Relaxed structures from a DFT study of Ru(CH3C(O)CHC(CH2)O)(acac)2 adsorbed on Ru(0001) precovered with 15.7 Si per nm²

They can include metastable forms and reference structures, such as a clean host or a free molecule. Learned potentials proposed many of the starting structures, and made any amorphous part.

A slab (C15H20O6Ru101Si25), relaxed in rev-vdW-DF2 with the first 50 atoms held:
167
Lattice="13.5531 0 0 -6.7765 11.7373 0 0 0 27.5" pbc="T T F"
Ru 0 1.565 6
Ru 2.711 1.565 6
Ru 5.421 1.565 6
Ru 8.132 1.565 6
Ru 10.842 1.565 6
Ru -1.355 3.912 6
Ru 1.355 3.912 6
Ru 4.066 3.912 6
Ru 6.777 3.912 6
Ru 9.487 3.912 6
Ru -2.711 6.26 6
Ru 0 6.26 6
Ru 2.711 6.26 6
Ru 5.421 6.26 6
Ru 8.132 6.26 6
Ru -4.066 8.607 6
Ru -1.355 8.607 6
Ru 1.355 8.607 6
Ru 4.066 8.607 6
Ru 6.776 8.607 6
Ru -5.421 10.955 6
Ru -2.711 10.955 6
Ru 0 10.955 6
Ru 2.711 10.955 6
Ru 5.421 10.955 6
Ru 1.355 0.782 8.138
Ru 4.066 0.782 8.138
Ru 6.777 0.782 8.138
Ru 9.487 0.782 8.138
Ru 12.198 0.782 8.138
Ru 0 3.13 8.138
Ru 2.711 3.13 8.138
Ru 5.421 3.13 8.138
Ru 8.132 3.13 8.138
Ru 10.843 3.13 8.138
Ru -1.355 5.477 8.138
Ru 1.355 5.477 8.138
Ru 4.066 5.477 8.138
Ru 6.777 5.477 8.138
Ru 9.487 5.477 8.138
Ru -2.711 7.825 8.138
Ru 0 7.825 8.138
Ru 2.711 7.825 8.138
Ru 5.421 7.825 8.138
Ru 8.132 7.825 8.138
Ru -4.066 10.172 8.138
Ru -1.355 10.172 8.138
Ru 1.355 10.172 8.138
Ru 4.066 10.172 8.138
Ru 6.777 10.172 8.138
Ru 5.412 1.561 10.245
Ru 8.136 1.57 10.229
Ru 1.338 3.913 10.237
Ru 4.076 3.914 10.228
Ru 9.497 3.909 10.249
Ru 2.723 6.265 10.228
Ru 8.111 6.256 10.239
Ru -4.055 8.617 10.235
Ru 1.336 8.606 10.234
Ru 4.082 8.604 10.246
Ru 2.715 10.949 10.205
Ru 5.428 10.97 10.237
Ru 0.001 1.549 10.279
Ru 2.705 1.548 10.261
Ru 10.855 1.57 10.252
Ru -1.36 3.908 10.267
Ru 6.78 3.921 10.251
Ru -2.695 6.256 10.255
Ru -0.011 6.266 10.253
Ru 5.433 6.265 10.265
Ru -1.344 8.608 10.25
Ru 6.769 8.61 10.253
Ru -0.025 10.931 10.251
Ru -5.413 10.959 10.258
Ru -2.698 10.952 10.255
Ru 9.446 0.735 12.314
Ru 2.723 3.16 12.336
Ru -2.72 7.824 12.345
Ru 4.013 10.167 12.326
Ru 6.785 0.773 12.361
Ru 5.419 3.129 12.431
Ru 8.126 3.116 12.412
Ru 1.379 5.494 12.369
Ru 4.073 5.466 12.406
Ru 9.478 5.485 12.37
Ru 0.026 7.811 12.444
Ru 2.71 7.824 12.384
Ru 8.16 7.827 12.351
Ru -4.028 10.131 12.428
Ru 1.368 10.189 12.352
Ru 6.765 10.161 12.419
Ru 1.408 0.745 12.523
Ru 4.092 0.802 12.453
Ru 10.826 3.134 12.481
Ru 0.016 3.167 12.467
Ru -1.371 5.49 12.542
Ru 6.787 5.471 12.45
Ru 5.413 7.833 12.515
Ru 12.16 0.763 12.587
Ru -1.325 10.145 12.607
Si 10.596 1.511 14.215
Si 0.129 1.599 14.198
Si 5.281 10.82 14.232
Si 2.8 1.741 14.317
Si 9.47 3.981 14.343
Si 8.247 6.402 14.323
Si -1.44 8.45 14.342
Si 6.896 8.577 14.286
Si 1.44 8.781 14.312
Si -5.35 10.673 14.267
Si -2.677 10.981 14.321
Si 8.117 1.435 14.351
Si 5.475 1.565 14.414
Si 6.816 3.724 14.352
Si -1.38 3.9 14.369
Si 3.994 3.903 14.41
Si 1.417 4.057 14.374
Si 0.094 6.168 14.357
Si 2.821 6.266 14.41
Si 5.335 6.302 14.361
Si -2.865 6.381 14.384
Si 3.901 8.704 14.367
Si 0.136 11.019 14.413
O -0.05 1.9 15.83
O -4.857 11.033 15.889
O 5.439 11.195 15.903
C -1.239 2.68 16.046
C 11.128 1.679 16.053
Si 6.836 5.428 16.063
Si 0.131 7.815 16.101
C -3.418 10.818 16.176
Ru 7.101 9.689 16.354
H 10.283 2.121 16.599
C 11.43 0.338 16.667
C -3.086 9.462 16.689
H 3.557 1.157 16.834
O 8.369 8.261 16.901
O 5.616 8.473 16.982
C -3.891 8.413 17.072
H -2.058 9.41 17.058
C 3.77 0.14 17.192
C -1.087 3.452 17.34
H -0.198 4.098 17.297
H 4.845 0.057 17.404
H -3.637 6.303 17.394
H -1.975 4.079 17.515
C -3.301 7.253 17.838
H -2.203 7.282 17.845
H 3.351 7.534 17.842
C 4.174 11.671 17.845
H 4.57 6.259 17.973
H -3.576 11.697 18.118
H -0.971 2.745 18.179
C 5.335 8.244 18.219
H 4.369 10.674 18.235
O 7.333 10.47 18.273
H 10.352 0.619 18.443
C 4.246 7.221 18.403
H -3.67 7.281 18.876
C 5.918 8.864 19.335
C 6.847 9.921 19.321
H 3.986 7.078 19.459
H 5.579 8.52 20.311
C 7.309 10.524 20.622
H -5.146 10.493 20.668
H -6.538 11.585 20.654
H 6.892 10.008 21.495

A slab (C15H20O6Ru101Si25), relaxed in rev-vdW-DF2 with the first 50 atoms held:
167
Lattice="13.5531 0 0 -6.7765 11.7373 0 0 0 27.5" pbc="T T F"
Ru 0 1.565 6
Ru 2.711 1.565 6
Ru 5.421 1.565 6
Ru 8.132 1.565 6
Ru 10.842 1.565 6
Ru -1.355 3.912 6
Ru 1.355 3.912 6
Ru 4.066 3.912 6
Ru 6.777 3.912 6
Ru 9.487 3.912 6
Ru -2.711 6.26 6
Ru 0 6.26 6
Ru 2.711 6.26 6
Ru 5.421 6.26 6
Ru 8.132 6.26 6
Ru -4.066 8.607 6
Ru -1.355 8.607 6
Ru 1.355 8.607 6
Ru 4.066 8.607 6
Ru 6.776 8.607 6
Ru -5.421 10.955 6
Ru -2.711 10.955 6
Ru 0 10.955 6
Ru 2.711 10.955 6
Ru 5.421 10.955 6
Ru 1.355 0.782 8.138
Ru 4.066 0.782 8.138
Ru 6.777 0.782 8.138
Ru 9.487 0.782 8.138
Ru 12.198 0.782 8.138
Ru 0 3.13 8.138
Ru 2.711 3.13 8.138
Ru 5.421 3.13 8.138
Ru 8.132 3.13 8.138
Ru 10.843 3.13 8.138
Ru -1.355 5.477 8.138
Ru 1.355 5.477 8.138
Ru 4.066 5.477 8.138
Ru 6.777 5.477 8.138
Ru 9.487 5.477 8.138
Ru -2.711 7.825 8.138
Ru 0 7.825 8.138
Ru 2.711 7.825 8.138
Ru 5.421 7.825 8.138
Ru 8.132 7.825 8.138
Ru -4.066 10.172 8.138
Ru -1.355 10.172 8.138
Ru 1.355 10.172 8.138
Ru 4.066 10.172 8.138
Ru 6.777 10.172 8.138
Ru 0.012 1.56 10.229
Ru 5.418 1.561 10.25
Ru 8.13 1.56 10.228
Ru 10.84 1.55 10.217
Ru -1.376 3.92 10.217
Ru 1.381 3.932 10.249
Ru 6.782 3.91 10.239
Ru 9.483 3.907 10.227
Ru 2.713 6.243 10.228
Ru -2.709 6.274 10.231
Ru 8.121 6.251 10.23
Ru -4.059 8.619 10.22
Ru 1.325 8.613 10.228
Ru -0.035 10.947 10.233
Ru 2.728 10.933 10.248
Ru 2.703 1.571 10.285
Ru 4.042 3.916 10.26
Ru 0.012 6.255 10.266
Ru 5.422 6.269 10.288
Ru -1.327 8.623 10.274
Ru 4.125 8.622 10.256
Ru 6.758 8.599 10.279
Ru -2.695 10.945 10.273
Ru 5.433 10.937 10.255
Ru -5.431 10.956 10.264
Ru 9.487 0.756 12.301
Ru -0.018 3.136 12.298
Ru 8.196 7.797 12.347
Ru -2.716 7.858 12.331
Ru 2.721 7.869 12.262
Ru 4.074 0.793 12.426
Ru 6.755 0.779 12.388
Ru 12.213 0.827 12.404
Ru 5.418 3.121 12.384
Ru 8.148 3.097 12.443
Ru 10.813 3.086 12.379
Ru 6.813 5.428 12.394
Ru -1.414 5.465 12.381
Ru 9.498 5.46 12.385
Ru -4.031 10.143 12.364
Ru 1.347 10.243 12.358
Ru 1.358 0.792 12.451
Ru 4.09 5.422 12.487
Ru 0.016 7.811 12.498
Ru 4.032 10.186 12.475
Ru 6.814 10.186 12.54
Ru 2.712 3.118 12.588
Ru 1.296 5.456 12.576
Ru -1.345 10.171 12.705
Ru 5.388 7.803 12.761
Si 2.74 6.486 14.064
Si 7.059 8.557 14.228
Si 1.632 8.872 14.151
Si 10.71 1.419 14.349
Si 8.23 1.459 14.319
Si -0.053 1.758 14.339
Si -1.576 3.822 14.302
Si 1.189 3.816 14.318
Si 5.558 6.03 14.337
Si -0.24 6.079 14.34
Si 8.287 6.299 14.312
Si -2.833 6.472 14.35
Si -5.223 10.982 14.3
Si 5.366 11.123 14.255
Si 5.338 1.646 14.441
Si 6.816 3.64 14.364
Si 9.506 3.916 14.394
Si -1.328 8.442 14.391
Si -2.773 10.973 14.435
Si 2.723 1.539 14.471
Si 3.922 3.93 14.543
Si 4.176 8.871 14.535
Si 0.122 11.105 14.464
O 2.939 6.346 15.731
O 6.058 11.207 15.8
C 7.373 10.633 16.001
C 1.312 4.564 16.119
C 2.792 4.965 16.148
Si 6.986 5.295 16.141
C 7.217 9.086 16.064
Ru 2.524 8.615 16.225
O 4.829 8.811 16.18
H 2.452 11.432 16.201
C 0.108 5.596 16.268
Si 0.198 8.323 16.29
H 8.137 8.649 16.486
C 0.391 10.819 16.575
C 1.899 10.604 16.669
H -1.116 3.841 16.846
H 1.176 3.751 16.85
C 6.022 8.617 16.832
H 7.214 1.212 17.019
H -1.954 5.415 16.976
O 0.302 6.83 17.032
C -0.987 4.903 17.09
O -0.329 9.699 17.097
H 1.215 0.589 17.186
H 5.62 0.436 17.262
C -5.597 11.23 17.265
C 6.706 0.298 17.359
H -4.572 10.86 17.423
C 3.454 4.787 17.493
H 4.506 5.111 17.461
H 4.332 11.319 17.67
H 3.424 3.728 17.792
C 2.557 10.107 17.875
C 6.046 8.043 18.045
H -0.673 4.988 18.144
H -6.217 10.954 18.133
H 2.918 5.386 18.25
H 6.946 0.128 18.422
O 2.176 8.985 18.385
H 5.128 7.697 18.521
C 3.727 10.846 18.458
H 6.99 7.913 18.569
H 4.353 10.177 19.061
H 3.336 11.651 19.103

A slab (C15H20O6Ru101Si25), relaxed in rev-vdW-DF2 with the first 50 atoms held:
167
Lattice="13.5531 0 0 -6.7765 11.7373 0 0 0 27.5" pbc="T T F"
Ru 0 1.565 6
Ru 2.711 1.565 6
Ru 5.421 1.565 6
Ru 8.132 1.565 6
Ru 10.842 1.565 6
Ru -1.355 3.912 6
Ru 1.355 3.912 6
Ru 4.066 3.912 6
Ru 6.777 3.912 6
Ru 9.487 3.912 6
Ru -2.711 6.26 6
Ru 0 6.26 6
Ru 2.711 6.26 6
Ru 5.421 6.26 6
Ru 8.132 6.26 6
Ru -4.066 8.607 6
Ru -1.355 8.607 6
Ru 1.355 8.607 6
Ru 4.066 8.607 6
Ru 6.776 8.607 6
Ru -5.421 10.955 6
Ru -2.711 10.955 6
Ru 0 10.955 6
Ru 2.711 10.955 6
Ru 5.421 10.955 6
Ru 1.355 0.782 8.138
Ru 4.066 0.782 8.138
Ru 6.777 0.782 8.138
Ru 9.487 0.782 8.138
Ru 12.198 0.782 8.138
Ru 0 3.13 8.138
Ru 2.711 3.13 8.138
Ru 5.421 3.13 8.138
Ru 8.132 3.13 8.138
Ru 10.843 3.13 8.138
Ru -1.355 5.477 8.138
Ru 1.355 5.477 8.138
Ru 4.066 5.477 8.138
Ru 6.777 5.477 8.138
Ru 9.487 5.477 8.138
Ru -2.711 7.825 8.138
Ru 0 7.825 8.138
Ru 2.711 7.825 8.138
Ru 5.421 7.825 8.138
Ru 8.132 7.825 8.138
Ru -4.066 10.172 8.138
Ru -1.355 10.172 8.138
Ru 1.355 10.172 8.138
Ru 4.066 10.172 8.138
Ru 6.777 10.172 8.138
Ru 5.411 1.551 10.246
Ru 8.15 1.568 10.24
Ru -1.383 3.926 10.244
Ru 1.358 3.91 10.226
Ru 4.066 3.91 10.237
Ru -2.714 6.269 10.239
Ru 0.013 6.274 10.243
Ru 2.717 6.253 10.241
Ru -4.066 8.618 10.205
Ru 1.339 8.605 10.23
Ru 4.071 8.596 10.228
Ru -0.023 10.937 10.248
Ru 2.711 10.957 10.202
Ru 0.001 1.538 10.265
Ru 2.709 1.542 10.275
Ru 10.859 1.575 10.263
Ru 6.783 3.926 10.25
Ru 9.508 3.901 10.264
Ru 5.434 6.25 10.261
Ru 8.118 6.243 10.254
Ru -1.342 8.62 10.252
Ru 6.777 8.614 10.251
Ru -5.437 10.979 10.264
Ru -2.707 10.96 10.262
Ru 5.445 10.957 10.255
Ru 9.481 0.75 12.346
Ru 2.707 3.142 12.348
Ru -0.009 3.178 12.31
Ru -2.738 7.842 12.331
Ru 8.166 7.812 12.321
Ru -4.079 10.137 12.332
Ru 4.004 10.14 12.302
Ru 1.375 10.189 12.346
Ru 6.799 0.777 12.358
Ru 5.444 3.127 12.386
Ru 8.152 3.106 12.416
Ru -1.371 5.518 12.39
Ru 4.076 5.458 12.442
Ru 9.482 5.477 12.401
Ru 0.015 7.826 12.441
Ru 2.704 7.807 12.383
Ru 5.413 7.812 12.412
Ru 4.083 0.793 12.542
Ru 12.169 0.787 12.529
Ru 1.365 5.46 12.459
Ru 6.796 5.475 12.501
Ru 10.878 3.168 12.599
Ru 6.789 10.135 12.552
Ru -1.348 10.173 12.608
Ru 1.393 0.796 12.708
Si -0.056 1.808 14.227
Si 5.192 10.808 14.169
Si 10.683 1.503 14.334
Si 1.228 3.925 14.347
Si 4.066 3.886 14.335
Si 0.055 6.217 14.331
Si -1.431 8.499 14.317
Si 6.869 8.483 14.303
Si 1.435 8.77 14.313
Si -5.34 10.809 14.342
Si -2.888 10.801 14.316
Si 5.526 1.53 14.377
Si 8.223 1.451 14.376
Si 2.818 1.757 14.388
Si 6.799 3.667 14.355
Si 9.443 3.893 14.43
Si 2.773 6.191 14.437
Si 5.282 6.412 14.378
Si 8.257 6.436 14.391
Si -2.934 6.483 14.386
Si 3.909 8.638 14.357
Si 0.198 11.039 14.38
Si -1.591 4.384 14.569
O -0.577 1.751 15.815
C 11.709 1.093 16.027
Si 6.751 5.405 16.011
O -5.93 11.056 15.967
C 5.193 11.302 16.018
Si 0.065 7.848 16.117
O 2.751 1.411 16.182
H 4.331 10.791 16.476
Ru -3.838 11.053 16.47
C 6.441 10.77 16.661
H 2.234 3.966 16.808
O -3.696 9.072 16.869
C 3.382 2.175 17.135
O -1.931 11.215 17.125
H 7.386 0.936 17.162
C 11.115 1.605 17.322
H 10.987 2.697 17.279
C 5.326 0.588 17.522
H 10.13 1.146 17.496
H 9.363 6.577 17.531
C 4.598 1.822 17.648
C 2.591 3.327 17.633
H -2.446 6.866 17.622
C 6.457 9.99 17.747
C 6.75 0.553 17.984
H 1.689 2.926 18.13
C -3.408 7.1 18.106
C -3.652 8.584 18.056
H 7.369 9.521 18.111
H 11.781 1.356 18.166
H 0.278 11.259 18.2
H 5.057 2.559 18.311
H 3.169 3.929 18.344
H 5.526 9.797 18.278
O -4.346 11.485 18.451
H 6.907 1.2 18.858
H -3.399 6.719 19.135
C -3.833 9.294 19.261
C -4.177 10.647 19.407
H -3.737 8.715 20.178
C -4.436 11.207 20.782
H 2.937 0.383 20.926
H -5.495 11.498 20.857
H -4.205 10.488 21.578

A slab (C15H20O6Ru101Si25), relaxed in rev-vdW-DF2 with the first 50 atoms held:
167
Lattice="13.5531 0 0 -6.7765 11.7373 0 0 0 27.5" pbc="T T F"
Ru 0 1.565 6
Ru 2.711 1.565 6
Ru 5.421 1.565 6
Ru 8.132 1.565 6
Ru 10.842 1.565 6
Ru -1.355 3.912 6
Ru 1.355 3.912 6
Ru 4.066 3.912 6
Ru 6.777 3.912 6
Ru 9.487 3.912 6
Ru -2.711 6.26 6
Ru 0 6.26 6
Ru 2.711 6.26 6
Ru 5.421 6.26 6
Ru 8.132 6.26 6
Ru -4.066 8.607 6
Ru -1.355 8.607 6
Ru 1.355 8.607 6
Ru 4.066 8.607 6
Ru 6.776 8.607 6
Ru -5.421 10.955 6
Ru -2.711 10.955 6
Ru 0 10.955 6
Ru 2.711 10.955 6
Ru 5.421 10.955 6
Ru 1.355 0.782 8.138
Ru 4.066 0.782 8.138
Ru 6.777 0.782 8.138
Ru 9.487 0.782 8.138
Ru 12.198 0.782 8.138
Ru 0 3.13 8.138
Ru 2.711 3.13 8.138
Ru 5.421 3.13 8.138
Ru 8.132 3.13 8.138
Ru 10.843 3.13 8.138
Ru -1.355 5.477 8.138
Ru 1.355 5.477 8.138
Ru 4.066 5.477 8.138
Ru 6.777 5.477 8.138
Ru 9.487 5.477 8.138
Ru -2.711 7.825 8.138
Ru 0 7.825 8.138
Ru 2.711 7.825 8.138
Ru 5.421 7.825 8.138
Ru 8.132 7.825 8.138
Ru -4.066 10.172 8.138
Ru -1.355 10.172 8.138
Ru 1.355 10.172 8.138
Ru 4.066 10.172 8.138
Ru 6.777 10.172 8.138
Ru 2.698 1.555 10.248
Ru 5.421 1.566 10.237
Ru 8.134 1.568 10.23
Ru 1.339 3.919 10.24
Ru 4.079 3.916 10.226
Ru 6.782 3.921 10.247
Ru -2.702 6.257 10.25
Ru 2.721 6.266 10.232
Ru 8.115 6.259 10.236
Ru -4.049 8.616 10.235
Ru 4.082 8.602 10.247
Ru -0.029 10.931 10.246
Ru 2.712 10.948 10.198
Ru 5.429 10.968 10.238
Ru -0.001 1.546 10.275
Ru 10.853 1.57 10.253
Ru -1.361 3.902 10.259
Ru 9.5 3.909 10.253
Ru -0.008 6.277 10.273
Ru 5.43 6.271 10.261
Ru -1.34 8.609 10.272
Ru 1.326 8.595 10.252
Ru 6.769 8.61 10.26
Ru -5.41 10.955 10.26
Ru -2.69 10.95 10.251
Ru 9.441 0.729 12.311
Ru 2.727 3.156 12.335
Ru 1.361 10.19 12.333
Ru 4.005 10.164 12.312
Ru 4.089 0.828 12.386
Ru 6.78 0.77 12.368
Ru 5.428 3.132 12.438
Ru 8.13 3.115 12.41
Ru 1.382 5.491 12.392
Ru 4.079 5.464 12.396
Ru 6.785 5.475 12.433
Ru 9.479 5.481 12.379
Ru -2.714 7.832 12.356
Ru 2.715 7.821 12.393
Ru 8.167 7.831 12.351
Ru -4.008 10.139 12.419
Ru 6.765 10.16 12.439
Ru 1.413 0.75 12.512
Ru 10.828 3.13 12.503
Ru 0.015 3.162 12.455
Ru -1.369 5.481 12.486
Ru 0.009 7.815 12.512
Ru 5.415 7.834 12.54
Ru 12.16 0.765 12.572
Ru -1.34 10.119 12.681
Si 10.59 1.481 14.22
Si 0.131 1.594 14.185
Si -5.316 10.679 14.233
Si 5.268 10.82 14.204
Si 2.789 1.753 14.322
Si 6.845 3.776 14.339
Si -2.835 6.316 14.342
Si 8.212 6.369 14.292
Si 6.925 8.579 14.301
Si 1.517 8.85 14.301
Si -2.612 11.189 14.302
Si 8.109 1.435 14.355
Si 5.499 1.621 14.421
Si -1.368 3.878 14.379
Si 4.013 3.891 14.407
Si 1.432 4.03 14.38
Si 9.483 3.959 14.367
Si 0.033 6.031 14.351
Si 2.825 6.25 14.393
Si 5.343 6.284 14.364
Si 3.923 8.707 14.383
Si 0.161 10.998 14.411
Si -1.824 8.562 14.556
O -0.032 1.87 15.824
Si 0.086 7.809 15.865
O -4.805 10.999 15.853
O 5.522 11.149 15.883
C -1.231 2.634 16.047
C 11.152 1.616 16.054
Si 6.831 5.429 16.088
C -3.355 10.81 16.07
C -2.905 9.369 16.301
Ru 7.183 9.66 16.378
H 10.307 2.032 16.62
C 11.487 0.272 16.653
O 8.543 8.314 16.948
C -3.741 8.369 16.937
H -1.957 9.421 16.859
H 3.504 1.011 17.035
O 5.734 8.423 17.05
C -2.979 11.708 17.237
C -1.086 3.403 17.343
H -0.208 4.065 17.298
H -2.06 7.066 17.377
H -1.893 11.675 17.407
H -1.984 4.013 17.524
H 9.86 6.36 17.685
C -3.081 7.271 17.727
C 4.235 11.584 17.826
H 3.523 7.408 17.881
H -3.507 11.362 18.14
H -0.954 2.695 18.179
H 4.78 6.199 18.173
H 4.448 10.588 18.208
C 5.457 8.225 18.293
O 7.415 10.496 18.291
H 10.397 0.515 18.428
C 4.398 7.178 18.509
H -3.018 7.6 18.78
C 6.024 8.893 19.391
C 6.928 9.971 19.351
H 4.094 7.106 19.559
H 5.686 8.573 20.376
C 7.355 10.629 20.639
H -6.555 11.67 20.646
H -5.1 10.665 20.687
H 6.968 10.109 21.523
